Relaxed structures from a DFT study of the N vacancy at the threading edge (a-type) dislocation in AlN (P63mc)

They can include metastable forms and reference structures, such as a clean host or a free molecule. Learned potentials proposed many of the starting structures, and made any amorphous part.

The defect in the perfect supercell (Al336N335, charge -2, net moment 1 μB), relaxed in r2SCAN:
671
Lattice="17.088 -18.8346 0 20.1949 18.8346 0 0 0 9.9566" pbc="T T T"
N 17.027 -17.004 1.928
N 15.517 -14.329 1.876
N 18.636 -14.342 1.867
N 21.758 -14.337 1.868
N 10.87 -11.657 1.886
N 17.085 -11.653 1.879
N 20.196 -11.655 1.877
N 23.306 -11.654 1.88
N 13.973 -11.649 1.883
N 9.319 -8.969 1.886
N 12.425 -8.964 1.886
N 15.533 -8.965 1.885
N 18.641 -8.966 1.884
N 21.749 -8.966 1.884
N 24.857 -8.966 1.885
N 7.768 -6.28 1.884
N 10.874 -6.277 1.886
N 13.981 -6.276 1.886
N 17.088 -6.276 1.887
N 20.195 -6.277 1.887
N 23.302 -6.277 1.887
N 26.409 -6.277 1.888
N 29.516 -6.278 1.888
N 6.217 -3.593 1.878
N 9.322 -3.588 1.883
N 12.428 -3.587 1.886
N 15.535 -3.587 1.888
N 18.642 -3.587 1.889
N 21.749 -3.587 1.889
N 24.855 -3.588 1.889
N 27.962 -3.588 1.888
N 31.069 -3.588 1.886
N 1.554 -0.965 1.925
N 4.665 -0.904 1.866
N 7.771 -0.897 1.877
N 10.876 -0.897 1.884
N 13.982 -0.897 1.887
N 17.089 -0.897 1.889
N 20.195 -0.897 1.89
N 23.302 -0.898 1.89
N 26.408 -0.898 1.889
N 29.514 -0.897 1.887
N 32.619 -0.897 1.883
N 35.726 -0.898 1.875
N 3.145 1.817 1.901
N 6.23 1.797 1.868
N 9.328 1.795 1.88
N 12.431 1.794 1.886
N 15.536 1.793 1.888
N 18.642 1.793 1.89
N 21.748 1.792 1.89
N 24.854 1.792 1.889
N 27.959 1.793 1.888
N 31.061 1.795 1.885
N 34.156 1.798 1.875
N 7.772 4.488 1.879
N 10.877 4.486 1.884
N 13.982 4.484 1.888
N 17.088 4.483 1.889
N 20.194 4.482 1.89
N 23.301 4.482 1.889
N 26.407 4.483 1.889
N 29.511 4.485 1.887
N 32.615 4.489 1.884
N 9.323 7.177 1.884
N 12.429 7.176 1.887
N 15.535 7.174 1.888
N 18.641 7.172 1.889
N 21.748 7.172 1.889
N 24.854 7.172 1.888
N 27.96 7.173 1.887
N 10.875 9.867 1.887
N 13.981 9.866 1.888
N 17.087 9.863 1.887
N 20.194 9.861 1.887
N 23.302 9.86 1.886
N 26.409 9.861 1.886
N 18.639 12.549 1.884
N 21.748 12.547 1.884
N 24.859 12.545 1.883
N 15.534 12.555 1.886
N 17.087 15.244 1.882
N 20.189 15.228 1.874
N 23.31 15.222 1.875
Al 1.545 0.894 2.333
Al 20.193 -15.251 2.445
Al 4.655 0.899 2.444
Al 13.987 -15.25 2.467
Al 17.079 -15.239 2.462
Al 12.429 -12.557 2.473
Al 15.532 -12.555 2.469
Al 18.64 -12.568 2.46
Al 21.746 -12.563 2.464
Al 10.874 -9.865 2.475
Al 13.98 -9.865 2.474
Al 17.088 -9.872 2.471
Al 20.193 -9.873 2.471
Al 23.3 -9.87 2.473
Al 26.408 -9.867 2.475
Al 9.318 -7.173 2.475
Al 12.425 -7.174 2.475
Al 15.534 -7.177 2.475
Al 18.641 -7.18 2.475
Al 21.748 -7.179 2.475
Al 24.856 -7.177 2.476
Al 27.964 -7.175 2.477
Al 4.66 -4.486 2.468
Al 7.762 -4.481 2.471
Al 10.869 -4.482 2.474
Al 13.978 -4.485 2.476
Al 17.087 -4.487 2.477
Al 20.195 -4.487 2.477
Al 23.303 -4.487 2.478
Al 26.412 -4.485 2.478
Al 29.521 -4.482 2.477
Al 3.108 -1.804 2.459
Al 6.203 -1.789 2.459
Al 9.313 -1.791 2.47
Al 12.423 -1.793 2.475
Al 15.532 -1.795 2.477
Al 18.641 -1.795 2.478
Al 21.749 -1.795 2.479
Al 24.858 -1.795 2.478
Al 27.967 -1.793 2.477
Al 31.078 -1.791 2.474
Al 34.188 -1.787 2.466
Al 7.76 0.898 2.464
Al 10.869 0.897 2.473
Al 13.978 0.897 2.476
Al 17.086 0.896 2.478
Al 20.195 0.896 2.479
Al 23.303 0.896 2.479
Al 26.411 0.896 2.478
Al 29.52 0.897 2.476
Al 32.627 0.9 2.47
Al 35.723 0.903 2.465
Al 6.203 3.582 2.46
Al 9.314 3.586 2.47
Al 12.424 3.587 2.475
Al 15.532 3.587 2.478
Al 18.641 3.587 2.479
Al 21.748 3.587 2.479
Al 24.856 3.587 2.478
Al 27.965 3.587 2.477
Al 31.073 3.587 2.474
Al 7.763 6.274 2.47
Al 10.871 6.277 2.474
Al 13.979 6.278 2.477
Al 17.087 6.279 2.478
Al 20.195 6.279 2.478
Al 23.302 6.279 2.478
Al 26.41 6.278 2.477
Al 29.517 6.277 2.476
Al 12.428 8.97 2.476
Al 15.535 8.97 2.477
Al 18.642 8.971 2.477
Al 21.748 8.97 2.476
Al 24.855 8.97 2.476
Al 27.963 8.969 2.476
Al 13.984 11.662 2.476
Al 17.09 11.662 2.475
Al 20.196 11.663 2.474
Al 23.301 11.662 2.473
Al 26.408 11.659 2.474
Al 15.542 14.355 2.474
Al 18.646 14.353 2.47
Al 21.749 14.357 2.466
Al 20.196 17.034 2.463
N 20.194 -15.224 4.343
N 1.551 0.896 4.291
N 4.679 0.886 4.343
N 13.977 -15.245 4.368
N 17.085 -15.221 4.357
N 12.424 -12.554 4.373
N 21.751 -12.55 4.365
N 15.529 -12.547 4.369
N 18.64 -12.546 4.362
N 10.872 -9.864 4.375
N 13.978 -9.861 4.374
N 17.087 -9.861 4.372
N 20.196 -9.862 4.371
N 23.304 -9.863 4.373
N 26.41 -9.864 4.375
N 9.321 -7.176 4.375
N 12.426 -7.173 4.375
N 15.534 -7.172 4.375
N 18.641 -7.173 4.375
N 21.749 -7.173 4.375
N 24.857 -7.174 4.376
N 27.963 -7.174 4.377
N 4.665 -4.493 4.368
N 7.77 -4.487 4.371
N 10.875 -4.484 4.374
N 13.981 -4.483 4.376
N 17.088 -4.483 4.377
N 20.195 -4.484 4.378
N 23.302 -4.484 4.378
N 26.409 -4.484 4.378
N 29.516 -4.484 4.377
N 3.127 -1.809 4.355
N 6.222 -1.799 4.361
N 9.324 -1.794 4.37
N 12.429 -1.793 4.375
N 15.535 -1.793 4.377
N 18.642 -1.794 4.378
N 21.748 -1.794 4.379
N 24.855 -1.794 4.378
N 27.962 -1.794 4.377
N 31.067 -1.794 4.375
N 34.17 -1.798 4.368
N 7.773 0.897 4.365
N 10.877 0.897 4.373
N 13.982 0.897 4.376
N 17.088 0.896 4.378
N 20.195 0.896 4.379
N 23.301 0.896 4.379
N 26.407 0.896 4.378
N 29.513 0.897 4.376
N 32.616 0.898 4.372
N 35.709 0.887 4.361
N 6.215 3.589 4.361
N 9.323 3.589 4.37
N 12.429 3.588 4.375
N 15.535 3.587 4.378
N 18.641 3.586 4.379
N 21.748 3.586 4.379
N 24.854 3.586 4.378
N 27.96 3.587 4.377
N 31.065 3.588 4.374
N 7.769 6.281 4.37
N 10.876 6.279 4.374
N 13.982 6.278 4.377
N 17.088 6.277 4.378
N 20.194 6.276 4.378
N 23.301 6.276 4.378
N 26.407 6.276 4.377
N 29.513 6.278 4.376
N 12.429 8.969 4.377
N 15.534 8.967 4.377
N 18.641 8.966 4.377
N 21.748 8.965 4.376
N 24.855 8.965 4.376
N 27.962 8.967 4.376
N 13.981 11.659 4.377
N 17.087 11.656 4.376
N 20.194 11.655 4.374
N 23.302 11.654 4.373
N 26.411 11.654 4.374
N 15.534 14.348 4.374
N 18.639 14.344 4.371
N 21.748 14.345 4.367
N 20.175 17.028 4.359
Al 17.102 -17.045 4.899
Al 1.556 -0.883 4.897
Al 4.656 -0.894 4.95
Al 3.095 1.787 4.886
Al 15.541 -14.354 4.959
Al 18.642 -14.355 4.951
Al 21.737 -14.359 4.952
Al 10.876 -11.661 4.964
Al 13.983 -11.661 4.962
Al 17.09 -11.666 4.959
Al 20.192 -11.668 4.957
Al 23.297 -11.665 4.96
Al 9.32 -8.968 4.965
Al 12.427 -8.969 4.964
Al 15.535 -8.972 4.963
Al 18.641 -8.975 4.962
Al 21.746 -8.974 4.963
Al 24.854 -8.972 4.964
Al 7.765 -6.275 4.963
Al 10.871 -6.276 4.964
Al 13.98 -6.279 4.965
Al 17.087 -6.281 4.965
Al 20.194 -6.282 4.965
Al 23.302 -6.281 4.966
Al 26.41 -6.279 4.966
Al 29.519 -6.276 4.966
Al 6.208 -3.582 4.958
Al 9.315 -3.585 4.961
Al 12.424 -3.587 4.964
Al 15.533 -3.589 4.966
Al 18.641 -3.59 4.967
Al 21.749 -3.59 4.967
Al 24.857 -3.589 4.967
Al 27.966 -3.587 4.966
Al 31.076 -3.584 4.965
Al 7.758 -0.895 4.956
Al 10.868 -0.896 4.962
Al 13.978 -0.897 4.965
Al 17.086 -0.898 4.967
Al 20.195 -0.899 4.968
Al 23.303 -0.898 4.968
Al 26.412 -0.897 4.967
Al 29.522 -0.896 4.965
Al 32.632 -0.894 4.962
Al 35.736 -0.893 4.959
Al 6.2 1.789 4.952
Al 9.313 1.792 4.96
Al 12.423 1.793 4.964
Al 15.532 1.793 4.967
Al 18.641 1.793 4.968
Al 21.749 1.793 4.968
Al 24.857 1.793 4.968
Al 27.966 1.793 4.967
Al 31.076 1.793 4.964
Al 34.187 1.791 4.963
Al 7.758 4.479 4.957
Al 10.869 4.483 4.963
Al 13.978 4.484 4.966
Al 17.087 4.485 4.967
Al 20.195 4.485 4.968
Al 23.303 4.484 4.968
Al 26.411 4.484 4.967
Al 29.52 4.483 4.965
Al 32.629 4.482 4.961
Al 9.316 7.172 4.963
Al 12.425 7.175 4.965
Al 15.534 7.176 4.967
Al 18.641 7.177 4.967
Al 21.748 7.176 4.967
Al 24.856 7.176 4.966
Al 27.964 7.175 4.966
Al 10.874 9.865 4.965
Al 13.982 9.868 4.966
Al 17.089 9.869 4.966
Al 20.196 9.87 4.965
Al 23.302 9.869 4.965
Al 26.409 9.867 4.965
Al 15.538 12.561 4.965
Al 18.644 12.563 4.964
Al 21.749 12.564 4.961
Al 24.854 12.56 4.962
Al 17.096 15.254 4.962
Al 20.198 15.258 4.962
Al 23.302 15.256 4.958
N 17.079 -17.029 6.782
N 18.641 -14.347 6.845
N 21.751 -14.347 6.848
N 1.559 -0.913 6.779
N 4.662 -0.898 6.844
N 3.129 1.807 6.763
N 6.218 1.795 6.847
N 15.529 -14.344 6.853
N 10.872 -11.658 6.864
N 13.978 -11.655 6.861
N 17.088 -11.657 6.858
N 20.194 -11.658 6.857
N 23.303 -11.657 6.859
N 9.32 -8.968 6.865
N 12.426 -8.966 6.864
N 15.534 -8.967 6.863
N 18.641 -8.967 6.862
N 21.748 -8.967 6.863
N 24.856 -8.967 6.864
N 7.767 -6.279 6.863
N 10.874 -6.277 6.864
N 13.981 -6.277 6.865
N 17.088 -6.277 6.865
N 20.195 -6.277 6.865
N 23.302 -6.278 6.866
N 26.409 -6.277 6.866
N 29.516 -6.278 6.866
N 6.215 -3.588 6.858
N 9.321 -3.587 6.861
N 12.428 -3.587 6.864
N 15.535 -3.587 6.866
N 18.642 -3.587 6.867
N 21.749 -3.588 6.867
N 24.856 -3.588 6.867
N 27.963 -3.588 6.867
N 31.07 -3.587 6.865
N 7.768 -0.897 6.856
N 10.875 -0.897 6.862
N 13.982 -0.897 6.865
N 17.088 -0.897 6.867
N 20.195 -0.897 6.868
N 23.302 -0.898 6.868
N 26.409 -0.898 6.867
N 29.516 -0.897 6.866
N 32.625 -0.897 6.862
N 35.733 -0.895 6.854
N 9.323 1.794 6.859
N 12.429 1.794 6.864
N 15.535 1.793 6.867
N 18.642 1.793 6.868
N 21.748 1.792 6.868
N 24.855 1.792 6.868
N 27.961 1.793 6.867
N 31.068 1.794 6.864
N 34.176 1.796 6.859
N 7.77 4.487 6.856
N 10.876 4.485 6.862
N 13.982 4.484 6.866
N 17.088 4.483 6.867
N 20.194 4.483 6.868
N 23.301 4.482 6.868
N 26.407 4.483 6.867
N 29.513 4.484 6.865
N 32.619 4.487 6.86
N 9.322 7.177 6.862
N 12.429 7.176 6.865
N 15.535 7.175 6.867
N 18.641 7.173 6.867
N 21.748 7.172 6.867
N 24.854 7.172 6.866
N 27.961 7.174 6.866
N 10.875 9.867 6.865
N 13.981 9.866 6.866
N 17.088 9.865 6.866
N 20.194 9.862 6.865
N 23.302 9.861 6.864
N 26.409 9.863 6.864
N 15.535 12.557 6.865
N 18.641 12.555 6.863
N 21.748 12.551 6.86
N 24.857 12.551 6.861
N 17.089 15.249 6.862
N 20.197 15.246 6.858
N 23.304 15.239 6.851
Al 13.991 -15.25 7.449
Al 17.096 -15.274 7.443
Al 20.185 -15.281 7.439
Al 15.538 -12.566 7.45
Al 21.742 -12.57 7.447
Al 4.654 -4.477 7.449
Al 3.088 -1.774 7.443
Al 4.626 0.905 7.44
Al 7.752 0.899 7.447
Al 35.771 0.909 7.447
Al 6.202 3.581 7.441
Al 9.313 3.586 7.449
Al 7.762 6.273 7.449
Al 21.751 14.361 7.448
Al 20.226 17.071 7.446
Al 12.431 -12.559 7.452
Al 18.641 -12.576 7.451
Al 10.874 -9.866 7.454
Al 13.981 -9.869 7.452
Al 17.089 -9.875 7.451
Al 20.193 -9.876 7.451
Al 23.299 -9.872 7.451
Al 26.407 -9.868 7.453
Al 9.318 -7.173 7.453
Al 12.425 -7.175 7.454
Al 15.534 -7.179 7.454
Al 18.641 -7.181 7.454
Al 21.748 -7.18 7.454
Al 24.856 -7.178 7.455
Al 27.964 -7.174 7.455
Al 7.759 -4.479 7.451
Al 10.869 -4.482 7.453
Al 13.978 -4.485 7.454
Al 17.087 -4.487 7.455
Al 20.195 -4.488 7.456
Al 23.303 -4.487 7.456
Al 26.412 -4.485 7.456
Al 29.522 -4.482 7.455
Al 6.196 -1.784 7.451
Al 9.31 -1.79 7.45
Al 12.422 -1.793 7.453
Al 15.532 -1.795 7.455
Al 18.64 -1.796 7.457
Al 21.749 -1.796 7.457
Al 24.858 -1.795 7.457
Al 27.969 -1.793 7.456
Al 31.081 -1.789 7.454
Al 34.197 -1.782 7.455
Al 1.569 0.903 7.492
Al 10.866 0.897 7.451
Al 13.977 0.897 7.455
Al 17.086 0.896 7.457
Al 20.195 0.896 7.457
Al 23.303 0.896 7.457
Al 26.413 0.896 7.457
Al 29.524 0.898 7.455
Al 32.639 0.9 7.453
Al 12.423 3.587 7.453
Al 15.532 3.587 7.456
Al 18.641 3.587 7.457
Al 21.749 3.587 7.457
Al 24.857 3.587 7.457
Al 27.966 3.587 7.455
Al 31.076 3.586 7.453
Al 10.871 6.277 7.452
Al 13.979 6.279 7.455
Al 17.087 6.279 7.456
Al 20.195 6.279 7.456
Al 23.302 6.279 7.456
Al 26.41 6.278 7.455
Al 29.518 6.277 7.454
Al 12.428 8.97 7.455
Al 15.536 8.971 7.455
Al 18.642 8.972 7.455
Al 21.748 8.972 7.455
Al 24.855 8.97 7.454
Al 27.962 8.969 7.454
Al 13.985 11.663 7.455
Al 17.093 11.665 7.454
Al 20.197 11.666 7.452
Al 23.301 11.664 7.452
Al 26.406 11.662 7.452
Al 15.545 14.358 7.454
Al 18.653 14.363 7.452
N 20.207 -15.254 9.326
N 13.967 -15.238 9.346
N 17.054 -15.225 9.33
N 18.64 -12.565 9.347
N 21.752 -12.556 9.345
N 15.524 -12.544 9.347
N 4.666 -4.501 9.347
N 3.11 -1.836 9.328
N 6.206 -1.79 9.347
N 9.319 -1.792 9.35
N 4.667 0.912 9.325
N 7.772 0.901 9.344
N 35.741 0.918 9.339
N 6.224 3.594 9.339
N 9.325 3.59 9.348
N 7.772 6.282 9.348
N 18.646 14.349 9.35
N 21.748 14.333 9.345
N 20.22 17.043 9.338
N 12.421 -12.552 9.351
N 10.872 -9.863 9.353
N 13.977 -9.859 9.352
N 17.087 -9.865 9.351
N 20.195 -9.867 9.35
N 23.304 -9.864 9.351
N 26.411 -9.863 9.353
N 9.32 -7.175 9.353
N 12.426 -7.172 9.353
N 15.534 -7.173 9.354
N 18.642 -7.175 9.354
N 21.749 -7.175 9.354
N 24.857 -7.174 9.354
N 27.964 -7.174 9.355
N 7.766 -4.484 9.35
N 10.873 -4.483 9.353
N 13.981 -4.483 9.354
N 17.088 -4.484 9.355
N 20.195 -4.484 9.356
N 23.303 -4.484 9.356
N 26.41 -4.484 9.356
N 29.518 -4.483 9.355
N 12.427 -1.793 9.353
N 15.535 -1.793 9.355
N 18.642 -1.794 9.357
N 21.749 -1.794 9.357
N 24.856 -1.794 9.357
N 27.964 -1.793 9.356
N 31.074 -1.792 9.354
N 34.191 -1.785 9.352
N 10.877 0.898 9.351
N 13.982 0.897 9.355
N 17.088 0.896 9.357
N 20.195 0.896 9.357
N 23.301 0.896 9.357
N 26.408 0.896 9.356
N 29.515 0.897 9.354
N 32.623 0.901 9.35
N 12.43 3.588 9.353
N 15.535 3.587 9.356
N 18.641 3.586 9.357
N 21.748 3.586 9.357
N 24.854 3.586 9.357
N 27.959 3.587 9.355
N 31.063 3.589 9.352
N 10.877 6.28 9.352
N 13.982 6.278 9.355
N 17.088 6.277 9.356
N 20.194 6.275 9.356
N 23.301 6.275 9.356
N 26.407 6.276 9.355
N 29.513 6.278 9.354
N 12.429 8.97 9.355
N 15.535 8.968 9.355
N 18.64 8.965 9.355
N 21.747 8.964 9.355
N 24.855 8.964 9.354
N 27.962 8.966 9.354
N 13.983 11.661 9.355
N 17.089 11.658 9.354
N 20.194 11.652 9.352
N 23.302 11.651 9.351
N 26.411 11.652 9.352
N 15.539 14.353 9.353
Al 17.242 -17.093 9.938
Al 15.535 -14.356 9.932
Al 18.638 -14.41 9.919
Al 21.733 -14.376 9.924
Al 10.875 -11.659 9.942
Al 13.981 -11.659 9.94
Al 17.091 -11.676 9.934
Al 20.19 -11.679 9.933
Al 23.296 -11.668 9.937
Al 9.32 -8.967 9.943
Al 12.426 -8.968 9.942
Al 15.536 -8.974 9.941
Al 18.641 -8.978 9.94
Al 21.746 -8.977 9.94
Al 24.853 -8.972 9.942
Al 7.763 -6.273 9.94
Al 10.871 -6.276 9.942
Al 13.98 -6.279 9.943
Al 17.088 -6.282 9.943
Al 20.194 -6.283 9.943
Al 23.301 -6.282 9.944
Al 26.41 -6.279 9.944
Al 29.52 -6.275 9.944
Al 6.201 -3.576 9.934
Al 9.312 -3.583 9.939
Al 12.423 -3.587 9.942
Al 15.533 -3.589 9.944
Al 18.641 -3.59 9.945
Al 21.749 -3.59 9.945
Al 24.857 -3.589 9.945
Al 27.967 -3.586 9.944
Al 31.079 -3.582 9.942
Al 4.606 -0.869 9.918
Al 7.747 -0.891 9.932
Al 10.865 -0.896 9.94
Al 13.977 -0.897 9.943
Al 17.086 -0.898 9.945
Al 20.195 -0.899 9.946
Al 23.304 -0.898 9.946
Al 26.413 -0.898 9.945
Al 29.526 -0.895 9.943
Al 32.645 -0.89 9.938
Al 35.785 -0.865 9.929
Al 1.587 -0.731 9.932
Al 2.909 1.677 9.896
Al 6.187 1.794 9.924
Al 9.311 1.793 9.937
Al 12.423 1.793 9.942
Al 15.532 1.793 9.945
Al 18.641 1.793 9.946
Al 21.749 1.793 9.946
Al 24.858 1.793 9.946
Al 27.967 1.793 9.944
Al 31.08 1.794 9.941
Al 34.205 1.798 9.932
Al 7.76 4.481 9.936
Al 10.87 4.483 9.941
Al 13.979 4.484 9.944
Al 17.087 4.484 9.946
Al 20.195 4.484 9.946
Al 23.302 4.484 9.946
Al 26.41 4.484 9.945
Al 29.518 4.483 9.943
Al 32.625 4.484 9.941
Al 9.317 7.173 9.941
Al 12.426 7.176 9.943
Al 15.534 7.177 9.945
Al 18.641 7.176 9.945
Al 21.748 7.176 9.945
Al 24.856 7.175 9.945
Al 27.963 7.175 9.944
Al 10.874 9.866 9.943
Al 13.983 9.869 9.944
Al 17.09 9.87 9.944
Al 20.195 9.868 9.943
Al 23.302 9.867 9.943
Al 26.409 9.866 9.943
Al 15.541 12.564 9.943
Al 18.647 12.566 9.94
Al 21.748 12.559 9.94
Al 24.855 12.557 9.94
Al 23.297 15.249 9.931
Al 17.105 15.262 9.938
Al 20.214 15.272 9.931
